Relaxed structures: P63/mcm Zr5Ge3(10-10) on F-43m YPtSb(110)

2 cells of Zr5Ge3(10-10) on 3 of YPtSb(110), with [1-210] along [1-1-2]; the film is strained by +1.6% and −0.2% in the plane and −0.2% along its normal. The learned potential PET-MAD placed the film on the substrate, for up to three pairs of terminations. DFT then relaxed up to 6 Å on each side of the interface, with the rest of the substrate held and the rest of the film rigid, and the same atoms of each slab alone.

The interface (24 Ge, 30 Pt, 30 Sb, 30 Y and 40 Zr atoms), relaxed in r2SCAN+rVV10:
154
Lattice="4.6425 6.5655 0 -9.285 6.5655 0 0 0 50.4" pbc="T T F"
Sb -6.965 6.561 7.56
Sb -2.322 6.561 7.56
Sb 2.32 6.561 7.56
Y -2.319 3.272 7.661
Y -6.962 9.838 7.661
Y -2.319 9.838 7.661
Pt -4.64 4.957 7.855
Pt 0.002 4.957 7.855
Pt -4.64 11.523 7.855
Y 0 0.022 9.984
Pt -2.324 1.679 9.965
Sb -0.001 3.266 9.99
Y -4.642 6.588 9.984
Y 0 6.588 9.984
Pt -6.966 8.244 9.965
Pt -2.324 8.244 9.965
Sb -4.643 9.832 9.99
Sb -0.001 9.832 9.99
Y -2.321 3.283 12.302
Y 2.321 3.283 12.302
Pt -4.643 4.924 12.302
Pt 0 4.924 12.302
Sb -6.964 6.566 12.302
Sb -2.321 6.566 12.302
Sb 2.321 6.565 12.302
Y -2.321 9.848 12.302
Pt -4.643 11.49 12.302
Y 0 0 14.623
Pt -2.321 1.641 14.623
Sb -4.643 3.283 14.623
Sb 0 3.283 14.623
Y -4.643 6.566 14.623
Y 0 6.566 14.623
Pt -6.964 8.207 14.623
Pt -2.321 8.207 14.623
Sb -4.643 9.848 14.623
Y -2.321 3.283 16.945
Y 2.321 3.283 16.945
Pt -4.643 4.924 16.945
Pt 0 4.924 16.945
Sb -6.964 6.566 16.945
Sb -2.321 6.566 16.945
Sb 2.321 6.565 16.945
Y -2.321 9.848 16.945
Pt -4.643 11.49 16.945
Y 0 0 19.266
Pt -2.321 1.641 19.266
Sb -4.643 3.283 19.266
Sb 0 3.283 19.266
Y -4.643 6.566 19.266
Y 0 6.566 19.266
Pt -6.964 8.207 19.266
Pt -2.321 8.207 19.266
Sb -4.643 9.848 19.266
Y -2.321 3.283 21.587
Y 2.321 3.283 21.587
Pt -4.643 4.924 21.587
Pt 0 4.924 21.587
Sb -6.964 6.566 21.587
Sb -2.321 6.566 21.587
Sb 2.321 6.565 21.587
Y -2.321 9.848 21.587
Pt -4.643 11.49 21.587
Y 0 0 23.909
Pt -2.321 1.641 23.909
Sb -4.643 3.283 23.909
Sb 0 3.283 23.909
Y -4.643 6.566 23.909
Y 0 6.566 23.909
Pt -6.964 8.207 23.909
Pt -2.321 8.207 23.909
Sb -4.643 9.848 23.909
Pt -0.026 4.837 26.128
Pt -4.646 4.909 26.177
Sb -7.001 6.546 26.19
Sb -2.214 6.546 26.157
Y -6.937 9.812 26.234
Pt -4.635 11.453 26.218
Y -2.421 3.191 26.319
Sb 2.261 6.524 26.253
Y -2.272 9.819 26.346
Y -4.502 7.063 28.093
Sb -0.069 3.12 28.336
Y 4.559 6.616 28.588
Pt -6.987 8.097 28.595
Y -0.072 6.154 28.661
Sb -4.663 10.095 28.678
Pt 2.078 7.966 28.811
Pt -2.031 8.187 28.836
Sb -4.544 4.091 28.987
Zr -1.856 3.248 30.735
Zr 1.852 3.18 30.697
Zr -6.365 6.38 30.75
Zr -2.881 6.445 30.884
Zr -2.32 9.738 31.059
Zr 0.009 8.188 31.175
Zr 2.319 6.543 31.3
Zr -4.657 11.333 31.419
Ge 0.293 1.049 31.625
Ge -0.226 5.318 31.588
Ge -4.839 8.483 31.692
Ge -4.417 4.325 31.905
Ge -2.603 2.041 33.227
Ge 2.56 4.398 33.238
Ge -7.201 5.262 33.233
Ge -2.051 7.699 33.222
Zr 0.007 3.195 33.553
Zr -2.284 4.856 33.625
Zr -6.947 8.118 33.568
Zr -4.641 6.458 33.657
Zr 0.589 6.478 34.164
Zr 4.073 6.492 34.181
Zr -4.069 9.756 34.194
Zr -0.592 9.727 34.284
Ge 0.662 1.643 35.932
Zr -2.284 2.402 35.932
Zr 2.324 3.994 35.932
Ge -0.624 4.751 35.932
Ge -3.981 4.926 35.932
Zr -6.926 5.685 35.932
Zr -2.319 7.276 35.932
Ge -5.266 8.034 35.932
Zr 0.59 6.468 37.7
Zr 4.09 6.493 37.701
Zr -4.053 9.751 37.7
Zr -0.552 9.776 37.701
Zr 0.02 3.197 38.254
Zr -2.301 4.84 38.253
Zr -4.623 6.48 38.254
Zr -6.944 8.122 38.253
Ge -2.554 2.016 38.64
Ge 2.596 4.374 38.642
Ge -7.196 5.299 38.64
Ge -2.047 7.657 38.642
Ge 0.279 1.097 40.206
Ge -4.364 4.379 40.206
Ge -0.238 5.292 40.206
Ge -4.88 8.575 40.206
Zr 2.341 6.478 40.542
Zr 0.02 8.119 40.541
Zr -2.301 9.761 40.542
Zr -4.623 11.402 40.541
Zr -1.717 3.204 41.148
Zr 1.754 3.187 41.147
Zr -6.359 6.487 41.148
Zr -2.889 6.47 41.147
Zr -0.102 0.564 42.827
Zr -4.744 3.847 42.827
Zr 0.135 5.829 42.827
Zr -4.508 9.112 42.827
Ge 2.943 4.866 42.863
Ge -1.7 8.149 42.863
Ge 1.743 8.089 42.868
Ge -2.899 11.372 42.868

The strained slab of P63/mcm Zr5Ge3(10-10) alone (24 Ge and 40 Zr atoms), relaxed in r2SCAN+rVV10:
64
Lattice="4.6425 6.5655 0 -9.285 6.5655 0 0 0 25.6" pbc="T T F"
Zr -1.799 3.107 6.835
Zr 1.851 3.344 6.835
Zr -6.441 6.389 6.835
Zr -2.792 6.627 6.835
Ge 0.287 1.133 7.213
Ge -4.356 4.415 7.213
Ge -0.235 5.319 7.21
Ge -4.878 8.601 7.21
Zr 2.347 6.508 7.295
Zr 0.026 8.149 7.295
Zr -2.296 9.791 7.295
Zr -4.617 11.432 7.295
Ge -2.572 2.014 9.217
Ge 2.624 4.437 9.217
Ge -7.215 5.296 9.217
Ge -2.019 7.72 9.217
Zr 0.026 3.225 9.467
Zr -2.295 4.867 9.467
Zr -4.616 6.508 9.467
Zr -6.938 8.15 9.467
Zr 0.559 6.441 10.022
Zr 4.135 6.575 10.023
Zr -4.084 9.724 10.022
Zr -0.507 9.858 10.023
Ge 0.669 1.671 11.846
Zr -2.277 2.43 11.846
Zr 2.33 4.022 11.846
Ge -0.617 4.779 11.847
Ge -3.974 4.954 11.846
Zr -6.919 5.713 11.846
Zr -2.312 7.304 11.846
Ge -5.26 8.062 11.847
Zr 0.597 6.496 13.614
Zr 4.097 6.521 13.615
Zr -4.046 9.779 13.614
Zr -0.545 9.804 13.615
Zr 0.027 3.225 14.168
Zr -2.294 4.867 14.168
Zr -4.616 6.508 14.168
Zr -6.937 8.15 14.168
Ge -2.547 2.044 14.555
Ge 2.603 4.402 14.556
Ge -7.189 5.327 14.555
Ge -2.04 7.685 14.556
Ge 0.286 1.125 16.12
Ge -4.357 4.407 16.12
Ge -0.231 5.32 16.121
Ge -4.873 8.603 16.121
Zr 2.348 6.506 16.456
Zr 0.027 8.147 16.455
Zr -2.295 9.789 16.456
Zr -4.616 11.43 16.455
Zr -1.71 3.232 17.063
Zr 1.761 3.215 17.061
Zr -6.353 6.515 17.063
Zr -2.882 6.498 17.061
Zr -0.095 0.592 18.742
Zr -4.737 3.875 18.742
Zr 0.142 5.857 18.742
Zr -4.501 9.14 18.742
Ge 2.95 4.894 18.777
Ge 1.75 8.117 18.782
Ge -1.693 8.177 18.777
Ge -2.892 11.4 18.782

The interface (24 Ge, 30 Pt, 30 Sb, 30 Y and 40 Zr atoms), relaxed in r2SCAN+rVV10:
154
Lattice="4.6425 6.5655 0 -9.285 6.5655 0 0 0 50.4" pbc="T T F"
Sb -6.965 6.561 7.489
Sb -2.322 6.561 7.489
Sb 2.32 6.561 7.489
Y -2.319 3.272 7.59
Y -6.962 9.838 7.59
Y -2.319 9.838 7.59
Pt -4.64 4.957 7.785
Pt 0.002 4.957 7.785
Pt -4.64 11.523 7.785
Y 0 0.022 9.914
Pt -2.324 1.679 9.894
Sb -0.001 3.266 9.919
Y -4.642 6.588 9.914
Y 0 6.588 9.914
Pt -6.966 8.244 9.894
Pt -2.324 8.244 9.894
Sb -4.643 9.832 9.919
Sb -0.001 9.832 9.919
Y -2.321 3.283 12.231
Y 2.321 3.283 12.231
Pt -4.643 4.924 12.231
Pt 0 4.924 12.231
Sb -6.964 6.566 12.231
Sb -2.321 6.566 12.231
Sb 2.321 6.565 12.231
Y -2.321 9.848 12.231
Pt -4.643 11.49 12.231
Y 0 0 14.553
Pt -2.321 1.641 14.553
Sb -4.643 3.283 14.553
Sb 0 3.283 14.553
Y -4.643 6.566 14.553
Y 0 6.566 14.553
Pt -6.964 8.207 14.553
Pt -2.321 8.207 14.553
Sb -4.643 9.848 14.553
Y -2.321 3.283 16.874
Y 2.321 3.283 16.874
Pt -4.643 4.924 16.874
Pt 0 4.924 16.874
Sb -6.964 6.566 16.874
Sb -2.321 6.566 16.874
Sb 2.321 6.565 16.874
Y -2.321 9.848 16.874
Pt -4.643 11.49 16.874
Y 0 0 19.195
Pt -2.321 1.641 19.195
Sb -4.643 3.283 19.195
Sb 0 3.283 19.195
Y -4.643 6.566 19.195
Y 0 6.566 19.195
Pt -6.964 8.207 19.195
Pt -2.321 8.207 19.195
Sb -4.643 9.848 19.195
Y -2.321 3.283 21.516
Y 2.321 3.283 21.516
Pt -4.643 4.924 21.516
Pt 0 4.924 21.516
Sb -6.964 6.566 21.516
Sb -2.321 6.566 21.516
Sb 2.321 6.565 21.516
Y -2.321 9.848 21.516
Pt -4.643 11.49 21.516
Y 0 0 23.838
Pt -2.321 1.641 23.838
Sb -4.643 3.283 23.838
Sb 0 3.283 23.838
Y -4.643 6.566 23.838
Y 0 6.566 23.838
Pt -6.964 8.207 23.838
Pt -2.321 8.207 23.838
Sb -4.643 9.848 23.838
Y -2.326 3.319 26.135
Pt -4.684 4.922 26.114
Pt 0.013 4.944 26.106
Sb -2.322 6.568 26.146
Sb 2.316 6.589 26.14
Pt -4.63 11.434 26.085
Y 2.296 3.263 26.167
Sb -6.978 6.558 26.187
Y -2.308 9.792 26.264
Y 4.567 6.469 28.385
Y -4.579 6.611 28.432
Y -0.018 6.624 28.428
Pt -2.273 1.733 28.454
Sb -0.004 3.422 28.529
Sb -4.755 9.898 28.533
Sb -4.582 3.337 28.564
Pt -7.048 8.105 28.581
Pt -2.358 8.458 28.951
Ge -2.163 6.148 30.532
Ge 2.147 6.82 30.559
Ge -6.703 9.343 30.725
Ge -2.531 10.356 30.65
Zr -2.337 3.24 30.811
Zr 0.007 1.604 31.013
Zr -6.943 6.529 30.993
Zr -4.621 4.889 31.142
Zr 0.454 4.829 31.303
Zr -0.522 8.203 31.436
Zr -5.129 11.444 31.388
Zr -4.046 8.134 31.529
Ge -0.677 3.193 33.244
Ge -3.938 3.284 33.288
Zr -2.33 5.719 33.276
Ge -5.298 6.479 33.33
Ge -8.661 6.568 33.279
Zr 2.337 7.376 33.268
Zr -7.007 8.948 33.324
Zr -2.274 10.592 33.309
Zr 0.564 4.879 35.029
Zr -4.073 8.163 35.078
Zr -0.562 8.175 35.054
Zr -5.214 11.446 35.052
Zr 0.001 1.603 35.601
Zr -2.32 3.245 35.601
Zr -4.641 4.885 35.601
Zr -6.962 6.527 35.601
Ge -2.062 6.073 35.985
Ge 2.063 6.981 35.985
Ge -6.705 9.356 35.985
Ge -2.58 10.264 35.985
Ge -0.258 3.698 37.54
Ge -4.901 6.981 37.54
Ge 0.259 9.355 37.539
Ge -4.383 12.638 37.539
Zr 2.321 4.886 37.924
Zr 0 6.527 37.923
Zr -2.322 8.168 37.924
Zr -4.643 9.81 37.923
Zr -1.748 1.598 38.483
Zr -6.391 4.88 38.483
Zr -2.897 4.892 38.485
Zr -7.539 8.175 38.485
Zr 0.003 4.065 40.219
Zr -4.64 7.348 40.219
Zr 0 8.987 40.218
Zr -4.643 12.27 40.218
Ge 1.69 6.454 40.264
Ge -1.688 6.595 40.265
Ge -2.952 9.737 40.264
Ge -6.33 9.878 40.265
Zr -1.744 1.6 42.056
Zr -6.387 4.883 42.056
Zr -2.903 4.891 42.061
Zr -7.545 8.173 42.061
Zr 2.318 4.883 42.559
Zr 0.003 6.526 42.561
Zr -2.325 8.166 42.559
Zr -4.64 9.809 42.561
Ge -0.248 3.716 42.931
Ge -4.89 6.999 42.931
Ge 0.244 9.336 42.928
Ge -4.398 12.618 42.928

The strained slab of P63/mcm Zr5Ge3(10-10) alone (24 Ge and 40 Zr atoms), relaxed in r2SCAN+rVV10:
64
Lattice="4.6425 6.5655 0 -9.285 6.5655 0 0 0 25.6" pbc="T T F"
Ge -2.111 6.062 6.62
Ge 2.051 7.024 6.621
Ge -6.755 9.344 6.62
Ge -2.591 10.307 6.621
Zr -0.032 1.619 7.014
Zr -2.352 3.26 7.013
Zr -4.674 4.902 7.014
Zr -6.995 6.543 7.013
Zr 0.551 4.904 7.507
Zr -4.091 8.187 7.508
Zr -0.613 8.182 7.509
Zr -5.256 11.464 7.51
Ge -0.653 3.204 9.303
Ge -4.053 3.318 9.303
Zr -2.378 5.689 9.34
Ge -5.296 6.487 9.303
Ge -8.695 6.601 9.303
Zr 2.316 7.4 9.341
Zr -7.021 8.971 9.34
Zr -2.327 10.683 9.341
Zr 0.54 4.892 11.095
Zr -4.103 8.175 11.095
Zr -0.604 8.197 11.094
Zr -5.247 11.479 11.094
Zr -0.032 1.62 11.639
Zr -2.353 3.262 11.639
Zr -4.674 4.903 11.639
Zr -6.995 6.545 11.639
Ge -2.095 6.09 12.023
Ge 2.03 6.999 12.023
Ge -6.737 9.373 12.023
Ge -2.612 10.281 12.023
Ge -0.291 3.716 13.578
Ge -4.933 6.998 13.578
Ge 0.226 9.372 13.578
Ge -4.416 12.655 13.578
Zr 2.288 4.903 13.963
Zr -0.033 6.545 13.961
Zr -2.355 8.186 13.963
Zr -4.675 9.828 13.961
Zr -1.781 1.615 14.522
Zr -6.424 4.898 14.522
Zr -2.929 4.91 14.523
Zr -7.572 8.193 14.523
Zr -0.03 4.083 16.258
Ge 1.657 6.471 16.302
Ge -1.72 6.612 16.304
Zr -4.673 7.366 16.258
Zr -0.033 9.005 16.256
Ge -2.985 9.754 16.302
Ge -6.363 9.895 16.304
Zr -4.676 12.287 16.256
Zr -1.777 1.618 18.094
Zr -6.419 4.9 18.094
Zr -2.935 4.908 18.1
Zr -7.578 8.191 18.1
Zr 2.285 4.901 18.597
Zr -0.03 6.543 18.6
Zr -2.357 8.183 18.597
Zr -4.673 9.826 18.6
Ge -0.28 3.734 18.97
Ge -4.923 7.017 18.97
Ge 0.212 9.353 18.967
Ge -4.431 12.636 18.967

The interface (24 Ge, 30 Pt, 30 Sb, 30 Y and 40 Zr atoms), relaxed in r2SCAN+rVV10:
154
Lattice="4.6425 6.5655 0 -9.285 6.5655 0 0 0 50.4" pbc="T T F"
Sb -6.965 6.561 7.595
Sb -2.322 6.561 7.595
Sb 2.32 6.561 7.595
Y -2.319 3.272 7.696
Y -6.962 9.838 7.696
Y -2.319 9.838 7.696
Pt -4.64 4.957 7.89
Pt 0.002 4.957 7.89
Pt -4.64 11.523 7.89
Y 0 0.022 10.019
Pt -2.324 1.679 10
Sb -0.001 3.266 10.025
Y -4.642 6.588 10.019
Y 0 6.588 10.019
Pt -6.966 8.244 10
Pt -2.324 8.244 10
Sb -4.643 9.832 10.025
Sb -0.001 9.832 10.025
Y -2.321 3.283 12.337
Y 2.321 3.283 12.337
Pt -4.643 4.924 12.337
Pt 0 4.924 12.337
Sb -6.964 6.566 12.337
Sb -2.321 6.566 12.337
Sb 2.321 6.565 12.337
Y -2.321 9.848 12.337
Pt -4.643 11.49 12.337
Y 0 0 14.658
Pt -2.321 1.641 14.658
Sb -4.643 3.283 14.658
Sb 0 3.283 14.658
Y -4.643 6.566 14.658
Y 0 6.566 14.658
Pt -6.964 8.207 14.658
Pt -2.321 8.207 14.658
Sb -4.643 9.848 14.658
Y -2.321 3.283 16.98
Y 2.321 3.283 16.98
Pt -4.643 4.924 16.98
Pt 0 4.924 16.98
Sb -6.964 6.566 16.98
Sb -2.321 6.566 16.98
Sb 2.321 6.565 16.98
Y -2.321 9.848 16.98
Pt -4.643 11.49 16.98
Y 0 0 19.301
Pt -2.321 1.641 19.301
Sb -4.643 3.283 19.301
Sb 0 3.283 19.301
Y -4.643 6.566 19.301
Y 0 6.566 19.301
Pt -6.964 8.207 19.301
Pt -2.321 8.207 19.301
Sb -4.643 9.848 19.301
Y -2.321 3.283 21.622
Y 2.321 3.283 21.622
Pt -4.643 4.924 21.622
Pt 0 4.924 21.622
Sb -6.964 6.566 21.622
Sb -2.321 6.566 21.622
Sb 2.321 6.565 21.622
Y -2.321 9.848 21.622
Pt -4.643 11.49 21.622
Y 0 0 23.944
Pt -2.321 1.641 23.944
Sb -4.643 3.283 23.944
Sb 0 3.283 23.944
Y -4.643 6.566 23.944
Y 0 6.566 23.944
Pt -6.964 8.207 23.944
Pt -2.321 8.207 23.944
Sb -4.643 9.848 23.944
Pt -4.599 4.884 26.235
Pt 0.003 4.903 26.21
Sb -2.323 6.521 26.161
Sb -6.917 6.551 26.217
Y -2.345 9.863 26.203
Pt -4.716 11.447 26.246
Y -2.29 3.217 26.302
Sb 2.282 6.527 26.356
Y -6.998 9.735 26.474
Y -9.07 6.698 28.426
Pt -2.375 8.139 28.354
Sb 0.008 9.839 28.478
Sb -0.06 3.383 28.611
Y -4.642 6.598 28.571
Y -0.219 6.451 28.684
Sb -4.629 9.887 28.665
Pt 2.233 8.027 28.771
Pt -6.986 9.564 29.913
Zr -2.353 3.812 30.726
Ge -5.237 4.739 30.838
Ge -3.828 11.477 30.794
Ge -0.747 1.31 30.932
Zr 2.367 5.522 30.859
Zr -2.182 8.896 30.863
Zr -6.869 7.168 30.97
Ge 0.793 7.97 30.986
Zr 0.599 3.088 32.465
Zr -5.145 9.601 32.462
Zr -3.959 6.354 32.56
Zr -0.523 6.353 32.615
Zr 0.078 9.642 33.095
Zr -2.269 11.245 33.14
Zr -4.597 12.88 33.134
Zr 2.379 7.976 33.241
Ge -2.009 4.246 33.469
Ge 2.108 5.148 33.536
Ge -2.505 8.436 33.543
Ge -6.635 7.524 33.589
Ge -0.155 1.865 35.061
Ge -4.847 5.166 35.063
Ge 0.289 7.535 35.088
Ge -4.33 10.799 35.056
Zr 0.045 4.687 35.457
Zr -2.263 6.328 35.465
Zr -4.567 7.988 35.471
Zr -6.897 9.634 35.452
Zr -2.83 3.069 36.015
Zr 2.955 6.326 36.015
Zr -7.473 6.352 36.015
Zr -1.687 9.609 36.015
Zr 0.08 2.262 37.784
Ge 1.74 4.611 37.784
Ge -1.617 4.786 37.784
Zr -4.562 5.545 37.784
Zr 0.045 7.136 37.784
Ge -2.902 7.894 37.784
Ge -6.259 8.069 37.784
Zr -4.597 10.419 37.784
Zr -2.826 3.081 39.53
Zr 2.945 6.319 39.53
Zr -7.468 6.364 39.53
Zr -1.697 9.601 39.53
Zr 0.062 4.7 40.144
Zr -2.259 6.341 40.146
Zr -4.581 7.982 40.144
Zr -6.901 9.624 40.146
Ge -0.219 1.84 40.438
Ge -4.862 5.123 40.438
Ge 0.343 7.558 40.44
Ge -4.3 10.841 40.44
Ge -2.004 4.236 42.159
Ge 2.132 5.161 42.164
Ge -6.647 7.518 42.159
Ge -2.511 8.444 42.164
Zr 2.383 7.981 42.412
Zr 0.063 9.628 42.412
Zr -2.26 11.264 42.412
Zr -4.58 12.911 42.412
Zr 0.594 2.997 42.813
Zr -4.048 6.28 42.813
Zr -0.475 6.4 42.812
Zr -5.117 9.683 42.812

The strained slab of P63/mcm Zr5Ge3(10-10) alone (24 Ge and 40 Zr atoms), relaxed in r2SCAN+rVV10:
64
Lattice="4.6425 6.5655 0 -9.285 6.5655 0 0 0 25.6" pbc="T T F"
Ge -0.583 1.332 6.793
Ge -5.225 4.615 6.792
Ge 0.699 8.07 6.791
Ge -3.943 11.353 6.791
Zr -2.341 3.768 6.864
Zr 2.458 5.634 6.864
Zr -6.984 7.051 6.864
Zr -2.184 8.917 6.864
Zr 0.629 3.046 8.517
Zr -4.013 6.329 8.517
Zr -0.512 6.356 8.516
Zr -5.155 9.639 8.516
Zr 2.38 7.984 9.119
Zr 0.059 9.625 9.119
Zr -2.263 11.267 9.119
Zr -4.584 12.908 9.119
Ge -1.997 4.257 9.485
Ge 2.114 5.146 9.485
Ge -6.639 7.539 9.485
Ge -2.528 8.428 9.485
Ge -0.196 1.878 11.044
Ge -4.839 5.161 11.044
Ge 0.314 7.524 11.044
Ge -4.329 10.806 11.044
Zr 0.059 4.701 11.435
Zr -2.263 6.343 11.435
Zr -4.584 7.984 11.435
Zr -6.905 9.626 11.435
Zr -2.834 3.072 11.986
Zr 2.951 6.329 11.986
Zr -7.477 6.355 11.986
Zr -1.691 9.612 11.986
Zr 0.077 2.265 13.755
Ge 1.736 4.614 13.756
Ge -1.62 4.789 13.755
Zr -4.566 5.548 13.755
Zr 0.041 7.139 13.755
Ge -2.906 7.896 13.756
Ge -6.263 8.072 13.755
Zr -4.601 10.422 13.755
Zr -2.83 3.084 15.501
Zr 2.941 6.321 15.501
Zr -7.472 6.367 15.501
Zr -1.701 9.604 15.501
Zr 0.058 4.702 16.115
Zr -2.263 6.344 16.117
Zr -4.585 7.985 16.115
Zr -6.905 9.627 16.117
Ge -0.223 1.843 16.41
Ge -4.865 5.126 16.41
Ge 0.339 7.561 16.411
Ge -4.304 10.844 16.411
Ge -2.008 4.238 18.13
Ge 2.128 5.164 18.135
Ge -6.651 7.521 18.13
Ge -2.514 8.447 18.135
Zr 2.379 7.984 18.383
Zr 0.059 9.631 18.383
Zr -2.263 11.267 18.383
Zr -4.583 12.914 18.383
Zr 0.591 3 18.784
Zr -4.052 6.283 18.784
Zr -0.479 6.403 18.783
Zr -5.121 9.685 18.783
